Relaxed structures from a DFT study of C on Si's site next to interstitial Na in SiO2 (P3221)

They can include metastable forms, forms that only their symmetry keeps from distorting, and reference structures, such as a clean host or a free molecule. Many lattices were held, and may come from another functional. Learned potentials proposed many of the starting structures, and made any amorphous part.

A supercell with the defect (1 C, 1 Na, 48 O and 23 Si atoms, net moment 1 μB), relaxed in r2SCAN:
73
Lattice="0 -8.5203 -5.416 0 8.5203 -5.416 9.8384 0 -5.416" pbc="T T T"
O 8.052 0.671 -13.742
O 8.801 3.174 -13.286
O 6.36 -1.278 -13.224
Si 9.751 4.333 -12.672
Si 9.631 -4.322 -12.612
Si 7.211 -0.078 -12.591
O 8.846 5.53 -12.083
O 8.742 -3.211 -11.877
O 6.197 0.974 -11.909
O 8.204 -0.66 -11.464
O 3.421 -0.64 -11.438
Si 6.154 2.208 -10.884
Si 3.751 -2.076 -10.756
Si 8.679 -2.033 -10.76
Si 8.635 6.553 -10.847
O 7.617 2.502 -10.267
O 7.672 -5.995 -10.193
O 2.682 2.424 -10.2
O 5.152 -2.042 -9.977
O 7.505 5.972 -9.853
O 2.6 -2.485 -9.722
O 5.166 1.858 -9.665
O 7.673 -2.509 -9.608
O 0.226 1.646 -9.618
Si 8.64 2.01 -9.107
Si 6.12 6.279 -9.084
Si 8.624 -6.502 -8.984
Si 3.707 1.988 -9.002
Si 6.24 -2.406 -8.85
Si 1.245 -2.22 -8.919
O 8.194 0.592 -8.48
O 5.557 4.874 -8.505
O 3.239 0.595 -8.355
O 6.132 -3.879 -8.174
O 0.83 -3.63 -8.224
O 4.227 -5.16 -8.15
O 3.74 3.118 -7.852
O 8.675 3.14 -7.942
O 6.366 -1.197 -7.795
O 1.34 -1.086 -7.771
C 5.503 -4.925 -7.66
Si 7.294 -0.004 -7.27
Si 4.723 4.262 -7.264
Si 2.263 0.089 -7.153
O 3.971 -2.526 -6.941
O 6.38 1.201 -6.722
O 1.329 1.33 -6.683
O 3.808 5.374 -6.551
O 1.347 -7.624 -6.487
Na 2.988 -4.351 -6.403
O 5.547 -5.01 -6.279
O 0.75 -5.093 -6.121
O 8.224 -0.532 -6.056
O 5.724 3.652 -6.145
O 0.79 3.773 -6.017
O 3.067 -0.318 -5.812
Si 3.789 -1.783 -5.592
Si 6.261 2.264 -5.522
Si 1.213 -6.464 -5.383
Si 1.298 2.358 -5.437
O 0.299 -1.755 -4.724
O 5.098 -1.509 -4.658
O 2.736 2.562 -4.724
O 2.76 -2.649 -4.577
O 0.139 6.766 -4.578
O 5.219 1.653 -4.452
O 0.276 1.826 -4.305
Si 1.437 -2.308 -3.72
Si 3.868 2.062 -3.697
O 0.896 -3.661 -3.011
O 3.362 0.86 -2.766
O 1.714 -1.198 -2.579
Si 2.472 -0.04 -1.771

A supercell with the defect (1 C, 1 Na, 48 O and 23 Si atoms, net moment 1 μB), relaxed in HSE06:
73
Lattice="0 -8.5203 -5.416 0 8.5203 -5.416 9.8384 0 -5.416" pbc="T T T"
O 8.062 0.685 -13.725
O 8.815 3.184 -13.299
O 6.38 -1.273 -13.237
Si 9.761 4.333 -12.669
Si 9.637 -4.322 -12.615
Si 7.223 -0.08 -12.59
O 8.859 5.523 -12.073
O 8.75 -3.224 -11.868
O 6.208 0.958 -11.898
O 3.427 -0.653 -11.452
O 8.212 -0.674 -11.472
Si 6.153 2.203 -10.891
Si 3.744 -2.081 -10.756
Si 8.671 -2.043 -10.76
Si 8.629 6.545 -10.847
O 7.606 2.5 -10.261
O 7.656 -6.001 -10.18
O 2.666 2.431 -10.188
O 5.131 -2.038 -9.961
O 7.485 5.967 -9.874
O 2.58 -2.477 -9.738
O 5.151 1.866 -9.685
O 7.65 -2.514 -9.625
O 0.212 1.646 -9.632
Si 8.636 2.013 -9.111
Si 6.117 6.282 -9.085
Si 8.622 -6.496 -8.983
Si 3.705 1.998 -9.006
Si 6.23 -2.406 -8.851
Si 1.239 -2.213 -8.917
O 8.193 0.604 -8.47
O 5.56 4.886 -8.493
O 3.248 0.608 -8.353
O 4.236 -5.165 -8.15
O 6.12 -3.873 -8.175
O 0.838 -3.616 -8.21
O 8.687 3.153 -7.96
O 3.749 3.127 -7.861
O 6.373 -1.196 -7.805
O 1.355 -1.075 -7.781
C 5.503 -4.925 -7.668
Si 7.298 -0.008 -7.27
Si 4.729 4.261 -7.262
Si 2.275 0.094 -7.157
O 3.976 -2.527 -6.922
O 6.385 1.188 -6.71
O 1.343 1.33 -6.681
O 1.361 -7.629 -6.475
O 3.815 5.36 -6.537
Na 2.984 -4.347 -6.408
O 5.563 -5.025 -6.301
O 5.73 3.638 -6.155
O 0.75 -5.107 -6.135
O 8.228 -0.546 -6.065
O 0.792 3.762 -6.02
O 3.074 -0.315 -5.82
Si 3.783 -1.778 -5.582
Si 6.256 2.255 -5.521
Si 1.21 -6.466 -5.383
Si 1.295 2.351 -5.435
O 0.279 -1.761 -4.706
O 2.719 2.56 -4.704
O 2.745 -2.63 -4.576
O 5.083 -1.507 -4.64
O 0.113 6.762 -4.555
O 5.2 1.653 -4.463
O 0.261 1.816 -4.321
Si 1.43 -2.297 -3.714
Si 3.863 2.062 -3.694
O 0.909 -3.648 -2.995
O 3.362 0.866 -2.759
O 1.71 -1.183 -2.583
Si 2.477 -0.04 -1.771

A supercell with the defect (1 C, 1 Na, 48 O and 23 Si atoms, net moment 1 μB), relaxed in PBEsol:
73
Lattice="0 -8.5203 -5.416 0 8.5203 -5.416 9.8384 0 -5.416" pbc="T T T"
O 8.029 0.653 -13.762
O 8.786 3.162 -13.264
O 6.347 -1.309 -13.197
Si 9.75 4.333 -12.674
Si 9.606 -4.321 -12.606
Si 7.195 -0.082 -12.587
O 8.843 5.549 -12.103
O 8.7 -3.198 -11.894
O 6.162 0.971 -11.917
O 3.387 -0.617 -11.407
O 8.204 -0.633 -11.448
Si 6.158 2.213 -10.886
Si 3.75 -2.067 -10.755
Si 8.674 -2.024 -10.759
Si 8.648 6.561 -10.846
O 7.639 2.498 -10.288
O 7.694 -5.974 -10.208
O 2.689 2.427 -10.212
O 5.17 -2.014 -9.996
O 7.54 5.952 -9.829
O 2.626 -2.525 -9.7
O 7.688 -2.501 -9.58
O 0.236 1.624 -9.595
O 5.182 1.868 -9.646
Si 8.647 1.996 -9.109
Si 6.133 6.263 -9.083
Si 8.62 -6.507 -8.98
Si 3.707 1.986 -8.999
Si 1.255 -2.231 -8.916
Si 6.234 -2.4 -8.841
O 8.205 0.562 -8.495
O 5.558 4.844 -8.529
O 3.246 0.574 -8.368
O 6.135 -3.898 -8.195
O 0.82 -3.648 -8.23
O 4.229 -5.173 -8.137
O 8.652 3.124 -7.929
O 6.345 -1.198 -7.766
O 1.335 -1.101 -7.753
O 3.717 3.112 -7.832
C 5.504 -4.929 -7.656
Si 7.295 0 -7.267
Si 4.715 4.265 -7.266
Si 2.27 0.083 -7.15
O 3.976 -2.516 -6.965
O 6.381 1.231 -6.75
O 1.325 1.334 -6.696
O 3.798 5.404 -6.58
O 1.316 -7.597 -6.517
Na 2.966 -4.333 -6.419
O 5.558 -4.99 -6.276
O 0.727 -5.067 -6.088
O 5.714 3.677 -6.121
O 8.221 -0.51 -6.031
O 0.793 3.79 -6.005
O 3.081 -0.299 -5.794
Si 3.808 -1.777 -5.598
Si 6.269 2.276 -5.524
Si 1.203 -6.458 -5.377
Si 1.308 2.361 -5.438
O 0.318 -1.757 -4.755
O 5.133 -1.501 -4.675
O 2.758 2.575 -4.737
O 2.788 -2.652 -4.569
O 0.174 6.783 -4.599
O 5.242 1.629 -4.445
O 0.3 1.817 -4.288
Si 1.444 -2.316 -3.728
Si 3.88 2.048 -3.7
O 0.899 -3.685 -3.033
O 3.362 0.834 -2.78
O 1.686 -1.21 -2.565
Si 2.45 -0.038 -1.77

A supercell with the defect (1 C, 1 Na, 48 O and 23 Si atoms, net moment 1 μB), relaxed in RPBE:
73
Lattice="0 -8.5203 -5.416 0 8.5203 -5.416 9.8384 0 -5.416" pbc="T T T"
O 8.016 0.623 -13.791
O 6.329 -1.323 -13.161
O 8.764 3.135 -13.25
Si 9.73 4.319 -12.671
Si 9.603 -4.31 -12.613
Si 7.186 -0.078 -12.584
O 8.812 5.538 -12.108
O 8.683 -3.163 -11.944
O 6.153 0.993 -11.931
O 3.351 -0.591 -11.395
O 8.213 -0.596 -11.435
Si 6.173 2.233 -10.885
Si 3.76 -2.047 -10.767
Si 8.688 -2.009 -10.778
Si 8.665 6.559 -10.842
O 7.666 2.503 -10.295
O 7.709 -5.973 -10.227
O 2.696 2.424 -10.216
O 5.203 -1.96 -10.04
O 7.588 5.951 -9.782
O 2.671 -2.542 -9.681
O 7.716 -2.51 -9.589
O 0.247 1.604 -9.586
O 5.199 1.871 -9.641
Si 8.663 1.984 -9.105
Si 6.154 6.261 -9.071
Si 8.619 -6.526 -8.986
Si 3.716 1.98 -8.996
Si 6.248 -2.392 -8.874
Si 1.28 -2.24 -8.924
O 8.213 0.544 -8.496
O 5.57 4.827 -8.547
O 3.27 0.558 -8.361
O 6.094 -3.906 -8.265
O 0.835 -3.667 -8.246
O 4.202 -5.218 -8.086
O 8.651 3.115 -7.919
O 6.342 -1.211 -7.766
O 1.329 -1.104 -7.755
O 3.707 3.113 -7.827
C 5.501 -4.931 -7.655
Si 7.29 -0.006 -7.264
Si 4.716 4.272 -7.273
Si 2.275 0.078 -7.144
O 3.943 -2.491 -6.945
O 6.361 1.228 -6.761
O 1.318 1.336 -6.706
O 1.292 -7.547 -6.556
O 3.798 5.429 -6.604
Na 2.952 -4.32 -6.396
O 5.6 -4.939 -6.265
O 5.717 3.693 -6.116
O 0.704 -5.028 -6.048
O 8.219 -0.506 -6.019
O 0.78 3.794 -5.99
O 3.078 -0.279 -5.766
Si 3.815 -1.759 -5.568
Si 6.27 2.28 -5.529
Si 1.197 -6.44 -5.376
Si 1.313 2.359 -5.437
O 0.347 -1.764 -4.786
O 5.18 -1.489 -4.687
O 2.772 2.595 -4.748
O 0.224 6.781 -4.64
O 2.822 -2.634 -4.497
O 5.254 1.629 -4.434
O 0.326 1.793 -4.27
Si 1.435 -2.323 -3.709
Si 3.874 2.029 -3.7
O 0.88 -3.71 -3.042
O 3.342 0.776 -2.83
O 1.606 -1.222 -2.52
Si 2.412 -0.035 -1.777
